Relaxed structures from a DFT study of the gas-phase silylation ReF6 + SiH4 → Re(SiH3)F5 + HF

They can include metastable forms and fragments. Learned potentials proposed many of the starting structures.

A free molecule (5 F, 3 H, 1 Re and 1 Si atoms, doublet), relaxed in ωB97X-D3(BJ):
10
pbc="F F F"
Re -0.057 0.699 0.807
F -0.203 0.519 2.647
F -0.114 -1.189 1.157
F 1.79 0.805 0.866
F 0.051 2.188 -0.24
F -1.885 0.865 0.575
Si 0.085 -0.804 -1.187
H 1.308 -1.613 -1.033
H -1.171 -1.574 -1.235
H 0.195 0.105 -2.358
